Relaxed crystal structures

VFeCo2 (Fm-3m), relaxed in r2SCAN:
{"group": "Fm-3m", "cell": {"a": 5.718}, "sites": [["Co", "8c", 0.25, 0.25, 0.25], ["V", "4a", 0, 0, 0], ["Fe", "4b", 0.5, 0.5, 0.5]]}

VCo3 (Fm-3m), relaxed in r2SCAN:
{"group": "Fm-3m", "cell": {"a": 5.68}, "sites": [["Co", "8c", 0.25, 0.25, 0.25], ["V", "4a", 0, 0, 0], ["Co", "4b", 0.5, 0.5, 0.5]]}

VMoCo2 (Fm-3m), relaxed in r2SCAN:
{"group": "Fm-3m", "cell": {"a": 5.897}, "sites": [["Co", "8c", 0.25, 0.25, 0.25], ["V", "4a", 0, 0, 0], ["Mo", "4b", 0.5, 0.5, 0.5]]}

TaVCo2 (Fm-3m), relaxed in r2SCAN:
{"group": "Fm-3m", "cell": {"a": 5.977}, "sites": [["Co", "8c", 0.25, 0.25, 0.25], ["V", "4a", 0, 0, 0], ["Ta", "4b", 0.5, 0.5, 0.5]]}

VCo2Cu (Fm-3m), relaxed in r2SCAN:
{"group": "Fm-3m", "cell": {"a": 5.671}, "sites": [["Co", "8c", 0.25, 0.25, 0.25], ["V", "4a", 0, 0, 0], ["Cu", "4b", 0.5, 0.5, 0.5]]}

VMoCo2 (Fm-3m), relaxed in PBE:
{"group": "Fm-3m", "cell": {"a": 5.914}, "sites": [["Co", "8c", 0.25, 0.25, 0.25], ["V", "4a", 0, 0, 0], ["Mo", "4b", 0.5, 0.5, 0.5]]}
